Relaxed point defects in CdAl4P4Se (R3m)

Each is one defect in a periodic cell, named by the atoms that it adds and removes. Nearby atoms may have rearranged, and its site needn't be the most stable one. Unless it was free, the lattice is the bulk crystal's, which may come from another functional.

Mg in place of one Al atom (Al63Cd16MgP64Se16, charge -1), loosely relaxed in r2SCAN:
160
Lattice="-15.6905 0 0 -7.8453 -13.5884 0 -7.8453 4.5295 16.3843" pbc="T T T"
Cd -17.665 -10.195 0.041
Cd -13.722 -10.199 0.041
Cd -15.69 -6.781 0.041
P -21.574 -10.19 2.494
P -17.662 -10.196 2.533
P -13.722 -10.197 2.533
P -9.808 -10.19 2.494
P -19.614 -6.794 2.488
P -15.692 -6.784 2.533
P -11.769 -6.795 2.487
P -7.846 -6.793 2.492
P -17.653 -3.398 2.494
P -13.729 -3.398 2.494
P -9.806 -3.398 2.491
P -5.885 -3.397 2.491
P -15.692 0.001 2.483
P -11.767 -0.001 2.494
P -7.847 0.001 2.487
P -3.926 0 2.494
Al -23.536 -11.324 3.229
Al -21.573 -7.924 3.237
Al -9.809 -7.924 3.238
Al -19.614 -4.531 3.237
Al -11.767 -4.531 3.236
Al -7.845 -4.529 3.24
Al -17.652 -1.131 3.228
Al -13.731 -1.131 3.228
Al -9.805 -1.132 3.237
Al -5.887 -1.131 3.238
Al -19.619 -11.327 3.251
Al -15.691 -11.327 3.252
Al -11.762 -11.326 3.251
Al -17.656 -7.924 3.253
Al -13.727 -7.924 3.252
Al -15.69 -4.522 3.252
P -23.535 -11.326 5.609
P -19.616 -11.325 5.632
P -15.691 -11.324 5.634
P -11.763 -11.324 5.632
P -21.571 -7.925 5.621
P -17.652 -7.924 5.634
P -13.727 -7.923 5.633
P -9.81 -7.924 5.621
P -19.611 -4.531 5.62
P -15.69 -4.523 5.633
P -11.769 -4.53 5.619
P -7.844 -4.528 5.624
P -17.648 -1.128 5.608
P -13.734 -1.128 5.608
P -9.804 -1.129 5.62
P -5.886 -1.128 5.621
Al -23.535 -9.063 6.365
Al -19.613 -9.058 6.388
Al -15.689 -9.057 6.388
Al -11.766 -9.058 6.389
Al -21.573 -5.66 6.39
Al -17.651 -5.658 6.389
Al -13.728 -5.658 6.388
Al -9.806 -5.66 6.389
Al -19.607 -2.26 6.364
Al -15.69 -2.257 6.379
Al -11.773 -2.259 6.364
Al -7.844 -2.263 6.39
Al -17.646 1.132 6.378
Al -13.732 1.132 6.379
Al -9.807 1.133 6.389
Al -5.882 1.134 6.388
P -23.536 -9.067 8.735
P -19.604 -2.257 8.734
P -11.775 -2.257 8.734
P -19.618 -9.057 8.766
P -15.69 -9.057 8.767
P -11.761 -9.057 8.767
P -21.577 -5.657 8.765
P -17.653 -5.653 8.767
P -13.727 -5.655 8.767
P -9.801 -5.659 8.765
P -15.689 -2.258 8.755
P -7.844 -2.268 8.766
P -17.646 1.132 8.755
P -13.733 1.133 8.755
P -9.809 1.129 8.768
P -5.879 1.13 8.766
Al -25.488 -10.193 9.517
Al -21.581 -10.193 9.516
Al -17.654 -10.192 9.518
Al -13.724 -10.19 9.518
Al -23.534 -6.813 9.533
Al -19.618 -6.788 9.524
Al -15.69 -6.788 9.518
Al -11.761 -6.788 9.524
Al -21.554 -3.384 9.532
Al -17.65 -3.385 9.516
Al -13.727 -3.386 9.515
Al -9.824 -3.385 9.531
Al -19.604 -0.002 9.516
Al -15.689 0.003 9.521
Al -11.775 -0.002 9.517
Al -7.843 -0.005 9.524
P -25.502 -10.204 11.898
P -21.566 -10.207 11.898
P -17.649 -10.19 11.9
P -13.727 -10.188 11.9
P -23.534 -6.891 11.875
P -19.616 -6.79 11.903
P -15.691 -6.792 11.899
P -11.764 -6.787 11.903
P -17.631 -3.392 11.898
P -13.747 -3.39 11.897
P -21.484 -3.344 11.874
P -9.891 -3.345 11.873
P -19.597 0.019 11.897
P -15.688 0.003 11.902
P -11.776 0.017 11.899
P -7.841 -0.002 11.903
Al -25.482 -7.941 12.628
Al -21.588 -7.944 12.629
Al -17.657 -7.922 12.642
Al -13.722 -7.919 12.642
Al -19.601 -4.506 12.629
Al -15.688 -4.525 12.646
Al -11.776 -4.503 12.628
Al -21.546 -1.132 12.629
Al -17.647 -1.129 12.644
Al -13.728 -1.127 12.644
Al -9.825 -1.133 12.629
Al -19.609 2.267 12.646
Al -15.689 2.266 12.644
Al -11.767 2.266 12.646
Al -7.842 2.261 12.642
Mg -23.532 -4.526 12.686
Se -29.42 -7.922 15.038
Se -25.505 -7.916 15.032
Se -21.57 -7.92 15.033
Se -17.652 -7.925 15.038
Se -27.456 -4.534 15.032
Se -19.616 -4.538 15.033
Se -15.691 -4.531 15.043
Se -25.486 -1.127 15.033
Se -21.58 -1.129 15.033
Se -17.655 -1.134 15.04
Se -13.723 -1.132 15.04
Se -23.533 2.267 15.038
Se -19.615 2.27 15.043
Se -15.691 2.272 15.04
Se -11.763 2.268 15.043
Se -23.537 -4.528 15.196
Cd -27.453 -9.051 16.38
Cd -19.623 -9.052 16.38
Cd -15.691 -9.058 16.372
Cd -23.541 -9.037 16.368
Cd -29.411 -5.655 16.38
Cd -17.662 -5.658 16.38
Cd -27.439 -2.272 16.368
Cd -19.629 -2.277 16.368
Cd -15.689 -2.263 16.377
Cd -25.494 1.124 16.38
Cd -21.575 1.121 16.38
Cd -17.653 1.132 16.377
Cd -13.73 1.135 16.376

One P vacancy (Al28Cd7P27Se7, charge +3), relaxed in r2SCAN:
69
Lattice="-7.8453 -6.7942 0 1.9613 -10.1913 0 0 -2.2647 16.3843" pbc="T T T"
P -3.869 -13.588 2.466
P -5.908 -10.232 2.47
P -1.994 -10.158 2.467
P -3.869 -6.794 2.474
P -0.01 -6.763 2.474
P -1.985 -3.443 2.471
Al -3.926 -11.328 3.259
Al -1.914 -7.917 3.305
Al -3.922 -4.572 3.305
Al -0.026 -4.507 3.306
Al -5.864 -14.168 3.45
Al -0.488 -11.605 3.446
Al -5.402 -8.208 3.45
P -3.925 -11.322 5.628
P -1.977 -7.917 5.648
P -3.91 -4.519 5.647
P 0.002 -4.543 5.646
P -5.881 -14.729 5.671
P 0.01 -11.314 5.663
P -5.906 -7.917 5.665
Al -3.884 -15.833 6.42
Al -1.975 -12.46 6.444
Al -3.913 -9.072 6.439
Al -0.03 -9.039 6.415
Al -1.956 -5.659 6.427
Al 0 -2.307 6.421
Al -5.874 -12.435 6.45
P -3.922 -15.853 8.772
P -5.882 -12.454 8.796
P -1.962 -12.456 8.791
P -3.933 -9.058 8.784
P 0.002 -9.069 8.765
P -1.954 -5.656 8.777
P -0.002 -2.265 8.775
Al -5.876 -16.99 9.528
Al -3.918 -13.594 9.538
Al -5.888 -10.191 9.547
Al -1.964 -10.187 9.521
Al -3.909 -6.787 9.516
Al 0.001 -6.809 9.517
Al -1.953 -3.398 9.542
P -5.879 -16.996 11.912
P -3.92 -13.594 11.91
P -5.893 -10.19 11.93
P -1.987 -10.182 11.889
P -3.896 -6.778 11.885
P 0.005 -6.829 11.886
P -1.951 -3.391 11.925
Al -5.871 -14.733 12.622
Al -1.951 -14.715 12.625
Al -3.927 -11.333 12.623
Al -0.029 -11.302 12.597
Al -5.84 -7.907 12.597
Al -1.957 -7.931 12.639
Al 0.003 -4.58 12.597
Se -5.878 -14.696 15.032
Se -1.976 -14.724 15.035
Se -3.904 -11.35 15.033
Se -0.144 -11.196 15.019
Se -5.705 -7.841 15.019
Se -0.025 -4.739 15.02
Se -1.97 -7.941 15.053
Cd 0.007 -2.279 15.382
Cd -3.97 -15.799 16.358
Cd -1.959 -12.519 16.355
Cd -5.814 -12.438 16.362
Cd -3.868 -9.153 16.366
Cd 0.038 -8.952 16.369
Cd -2.069 -5.697 16.365

One P vacancy (Al28Cd7P27Se7, charge +1), loosely relaxed in r2SCAN:
69
Lattice="-7.8453 -6.7942 0 1.9613 -10.1913 0 0 -2.2647 16.3843" pbc="T T T"
Cd 1.925 -10.192 0.952
P -3.908 -13.603 2.4
P -5.901 -10.226 2.406
P -1.98 -10.191 2.42
P -3.886 -6.763 2.415
P -0.009 -6.79 2.417
P -1.949 -3.418 2.412
Al -5.881 -14.499 3.244
Al -0.171 -11.426 3.229
Al -3.938 -11.338 3.201
Al -5.66 -8.052 3.246
Al -1.944 -7.934 3.223
Al -3.92 -4.526 3.222
Al -0.004 -4.523 3.227
P -5.883 -14.745 5.58
P -3.928 -11.326 5.581
P 0.024 -11.307 5.57
P -5.902 -7.917 5.577
P -1.971 -7.922 5.599
P -3.913 -4.52 5.593
P -0.004 -4.542 5.598
Al -3.9 -15.845 6.369
Al -5.88 -12.456 6.37
Al -1.957 -12.451 6.362
Al -3.914 -9.071 6.376
Al -0.011 -9.05 6.379
Al -1.963 -5.664 6.393
Al 0.002 -2.287 6.368
P -3.928 -15.86 8.743
P -5.886 -12.458 8.745
P -1.946 -12.448 8.739
P 0 -2.265 8.742
P -3.927 -9.067 8.757
P 0.008 -9.051 8.757
P -1.975 -5.663 8.771
Al -5.88 -16.995 9.538
Al -3.911 -13.588 9.5
Al -5.887 -10.195 9.538
Al -1.943 -10.194 9.533
Al -3.935 -6.807 9.542
Al 0 -6.781 9.537
Al -1.951 -3.397 9.541
P -5.884 -16.995 11.927
P -3.917 -13.589 11.878
P -5.887 -10.192 11.926
P -1.936 -10.201 11.923
P -3.946 -6.815 11.932
P 0.001 -6.771 11.924
P -1.955 -3.397 11.929
Al -5.878 -14.721 12.629
Al -1.958 -14.729 12.636
Al -3.911 -11.326 12.636
Al -1.954 -7.929 12.631
Al 0.022 -11.339 12.741
Al -5.9 -7.944 12.744
Al 0.006 -4.515 12.738
Se -5.894 -14.692 15.019
Se -1.979 -14.746 15.027
Se -3.885 -11.301 15.03
Se -1.946 -7.924 15.025
Se 0.192 -11.453 15.166
Se -6.102 -8.06 15.165
Se 0.004 -4.293 15.154
Cd -3.937 -15.921 16.259
Cd -5.914 -12.415 16.262
Cd -1.921 -12.446 16.284
Cd 0.003 -9.131 16.276
Cd -3.965 -8.989 16.277
Cd -1.893 -5.639 16.27

One P vacancy (Al28Cd7P27Se7, charge -1), loosely relaxed in r2SCAN:
69
Lattice="-7.8453 -6.7942 0 1.9613 -10.1913 0 0 -2.2647 16.3843" pbc="T T T"
Cd -7.422 -7.057 1.147
P -5.847 -10.288 2.418
P -3.803 -6.692 2.423
P -0.071 -6.741 2.439
P -4.076 -13.806 2.48
P -2.079 -10.214 2.464
P -1.922 -3.141 2.489
Al -5.708 -7.989 2.997
Al -6.195 -14.959 3.229
Al -3.984 -11.497 3.196
Al 0.039 -10.921 3.231
Al -1.971 -7.93 3.197
Al -0.041 -4.455 3.18
Al -3.902 -4.436 3.191
P -5.922 -7.895 5.444
P -5.939 -14.735 5.611
P -3.953 -11.338 5.587
P -0.016 -11.269 5.616
P -1.982 -7.915 5.6
P -3.933 -4.501 5.589
P -0.022 -4.508 5.579
Al -3.941 -15.85 6.314
Al -5.913 -12.46 6.344
Al -3.959 -9.049 6.3
Al -0.006 -2.235 6.32
Al -1.968 -12.434 6.356
Al -0.031 -9.043 6.43
Al -1.974 -5.645 6.354
P -3.933 -15.86 8.718
P -5.894 -12.455 8.736
P -1.959 -12.447 8.748
P -3.936 -9.059 8.714
P -1.973 -5.653 8.749
P 0.001 -2.255 8.722
P -0.013 -9.044 8.803
Al -5.884 -16.991 9.534
Al -3.921 -13.593 9.498
Al -5.886 -10.19 9.514
Al -1.966 -10.191 9.541
Al -3.932 -6.8 9.51
Al -0.003 -6.772 9.539
Al -1.954 -3.389 9.53
P -5.876 -17.004 11.919
P -3.916 -13.596 11.883
P -5.878 -10.196 11.899
P -1.941 -10.199 11.936
P -3.928 -6.808 11.902
P 0.01 -6.776 11.918
P -1.952 -3.401 11.923
Al -5.872 -14.735 12.648
Al -1.953 -14.735 12.664
Al -3.912 -11.329 12.66
Al -5.873 -7.943 12.727
Al -1.946 -7.921 12.654
Al 0.017 -4.524 12.733
Al 0.025 -11.343 12.767
Se -5.885 -14.738 15.026
Se -3.855 -11.314 15.045
Se -1.904 -7.872 15.039
Se -2.002 -14.772 15.054
Se -6.05 -8.07 15.105
Se 0.038 -4.326 15.113
Se 0.243 -11.497 15.164
Cd -5.896 -12.453 16.29
Cd -1.869 -12.454 16.344
Cd -0.009 -9.193 16.317
Cd -3.922 -8.974 16.296
Cd -3.954 -15.98 16.354
Cd -1.872 -5.576 16.361

One P vacancy (Al28Cd7P27Se7, atomic moments summing to 0.3 μB), relaxed in r2SCAN:
69
Lattice="-7.8453 -6.7942 0 1.9613 -10.1913 0 0 -2.2647 16.3843" pbc="T T T"
Cd -7.732 -6.91 1.45
P -3.929 -13.665 2.409
P -5.881 -10.252 2.409
P -2.043 -10.197 2.419
P -3.816 -6.758 2.414
P -0.028 -6.768 2.408
P -1.945 -3.345 2.423
Al -5.702 -7.995 3.113
Al -5.941 -14.545 3.243
Al -3.961 -11.386 3.193
Al -0.144 -11.297 3.2
Al -1.936 -7.943 3.213
Al -3.897 -4.524 3.204
Al -0.012 -4.496 3.201
P -5.893 -7.918 5.513
P -5.893 -14.741 5.59
P -3.931 -11.338 5.58
P 0.012 -11.297 5.571
P -1.967 -7.924 5.599
P -3.914 -4.518 5.587
P -0.007 -4.531 5.586
Al -3.903 -15.863 6.34
Al -3.931 -9.065 6.341
Al 0.012 -2.263 6.337
Al -5.888 -12.453 6.362
Al -1.953 -12.449 6.354
Al -0.014 -9.053 6.388
Al -1.961 -5.661 6.375
P -3.929 -15.859 8.726
P -5.89 -12.455 8.742
P -1.949 -12.45 8.737
P -3.932 -9.064 8.735
P 0.002 -2.26 8.726
P 0.003 -9.049 8.766
P -1.977 -5.662 8.76
Al -5.879 -16.994 9.535
Al -3.915 -13.589 9.496
Al -5.888 -10.19 9.532
Al -1.954 -10.193 9.526
Al -3.938 -6.807 9.532
Al -0.003 -6.777 9.538
Al -1.948 -3.395 9.534
P -5.887 -17 11.92
P -3.921 -13.59 11.875
P -5.894 -10.19 11.919
P -1.951 -10.195 11.912
P -3.947 -6.811 11.923
P -0.001 -6.769 11.921
P -1.956 -3.392 11.92
Al -5.881 -14.728 12.632
Al -1.958 -14.727 12.641
Al -3.92 -11.324 12.642
Al -1.957 -7.925 12.637
Al 0.005 -11.33 12.75
Al -5.896 -7.942 12.759
Al 0.002 -4.515 12.758
Se -1.992 -14.752 15.03
Se -5.893 -14.693 15.016
Se -3.875 -11.306 15.03
Se -1.935 -7.919 15.026
Se 0.233 -11.484 15.139
Se -6.122 -8.089 15.158
Se 0.009 -4.267 15.157
Cd -3.949 -15.957 16.262
Cd -5.922 -12.41 16.271
Cd -1.88 -12.433 16.285
Cd 0.009 -9.179 16.265
Cd -3.97 -8.978 16.282
Cd -1.88 -5.625 16.278

One P vacancy (Al28Cd7P27Se7, charge +2, atomic moments summing to 0.2 μB), relaxed in r2SCAN:
69
Lattice="-7.8453 -6.7942 0 1.9613 -10.1913 0 0 -2.2647 16.3843" pbc="T T T"
Cd -5.829 -10.196 0
Cd -1.971 -10.235 -0.001
Cd -3.868 -6.868 0
Cd 0.032 -6.702 0.01
Cd -2.048 -3.435 0.01
P -3.91 -13.595 2.482
P -5.904 -10.212 2.486
P -1.977 -10.182 2.489
P -3.901 -6.769 2.486
P -0.005 -6.789 2.494
P -1.956 -3.41 2.493
Al -0.207 -11.439 3.349
Al -3.934 -11.328 3.27
Al -1.949 -7.928 3.279
Al -3.919 -4.528 3.282
Al -0.007 -4.522 3.286
Al -5.879 -14.461 3.361
Al -5.654 -8.052 3.352
P -3.927 -11.325 5.635
P -1.972 -7.923 5.637
P -3.916 -4.525 5.638
P 0 -4.539 5.64
P -5.885 -14.733 5.663
P 0.01 -11.315 5.658
P -5.902 -7.919 5.656
Al -3.899 -15.843 6.411
Al -1.967 -12.462 6.414
Al -5.879 -12.446 6.422
Al -3.915 -9.069 6.413
Al -0.019 -9.05 6.412
Al -1.958 -5.663 6.411
Al 0.001 -2.291 6.411
P -3.922 -15.856 8.773
P -5.881 -12.459 8.783
P -1.959 -12.457 8.777
P -3.932 -9.06 8.775
P 0.001 -9.066 8.771
P -1.957 -5.659 8.773
P 0.001 -2.267 8.775
Al -5.877 -16.992 9.528
Al -3.915 -13.594 9.529
Al -5.884 -10.196 9.538
Al -1.964 -10.191 9.516
Al -3.911 -6.793 9.517
Al 0.003 -6.804 9.517
Al -1.955 -3.399 9.534
P -5.88 -16.994 11.913
P -3.918 -13.592 11.907
P -5.888 -10.192 11.924
P -1.981 -10.187 11.891
P -3.901 -6.784 11.892
P 0.004 -6.821 11.891
P -1.955 -3.395 11.92
Al -5.872 -14.73 12.63
Al -1.953 -14.719 12.636
Al -3.923 -11.332 12.635
Al -0.019 -11.31 12.609
Al -5.851 -7.914 12.609
Al -1.955 -7.933 12.643
Al 0.004 -4.567 12.607
Se -5.875 -14.715 15.036
Se -1.959 -14.716 15.042
Se -3.919 -11.344 15.042
Se -0.127 -11.213 15.028
Se -5.726 -7.847 15.025
Se -0.02 -4.713 15.025
Se -1.963 -7.938 15.051
Cd 0.008 -2.278 15.595
Cd -3.946 -15.798 16.38

One Al vacancy (Al27Cd7P28Se7, net moment 1 μB), relaxed in r2SCAN:
69
Lattice="7.8453 6.7942 0 -9.8066 3.3971 0 -9.8066 1.1324 16.3843" pbc="T T T"
P -1.956 3.397 2.442
P 1.955 3.406 2.444
P -0.003 6.791 2.442
P -9.801 3.405 2.493
P -5.886 3.399 2.493
P -3.921 6.791 2.489
P 3.915 6.798 2.492
Al -3.906 2.275 3.211
Al 0.001 2.292 3.226
Al -1.941 5.647 3.219
Al -5.902 5.677 3.204
Al 1.937 5.655 3.225
Al -0.002 9.039 3.211
Al -3.922 9.062 3.216
P -7.841 2.257 5.617
P -3.92 2.27 5.617
P -9.804 5.661 5.63
P -5.891 5.667 5.609
P -1.962 5.658 5.619
P 1.967 5.665 5.628
P -3.915 9.061 5.616
Al -11.769 4.531 6.373
Al -7.842 4.524 6.371
Al -3.93 4.536 6.366
Al 0.003 4.533 6.376
Al -5.876 7.93 6.369
Al -1.958 7.918 6.369
Al 1.967 7.928 6.382
P -5.88 1.134 8.786
P -11.773 4.526 8.776
P -7.835 4.523 8.774
P -3.936 4.54 8.769
P -9.804 7.935 8.778
P -5.864 7.933 8.77
P -1.96 7.909 8.77
Al -9.804 3.385 9.482
Al -11.777 6.801 9.483
Al -7.832 6.799 9.481
Al -5.876 3.393 9.555
Al -3.92 6.794 9.558
Al 0.005 6.802 9.553
Al -5.888 10.189 9.554
P -9.805 3.278 11.868
P -11.867 6.852 11.871
P -7.739 6.855 11.867
P -13.733 3.387 11.955
P -5.869 3.397 11.956
P -3.92 6.794 11.968
P -9.809 10.204 11.955
Se -9.804 5.663 12.51
Al -7.814 2.266 12.755
Al -13.742 5.636 12.757
Al -5.864 5.644 12.759
Al -11.758 9.085 12.759
Al -7.858 9.085 12.755
Al -3.945 9.052 12.758
Se -11.656 2.392 15.132
Se -7.839 2.446 15.13
Se -13.579 5.568 15.131
Se -6.049 5.697 15.132
Se -11.714 8.904 15.132
Se -8.002 8.973 15.129
Cd -11.234 4.818 16.297
Cd -8.36 4.85 16.302
Cd -9.826 7.321 16.297
Cd -15.691 4.527 16.38
Cd -13.862 7.899 16.376
Cd -5.84 8.058 16.379
Cd -11.673 11.225 16.379
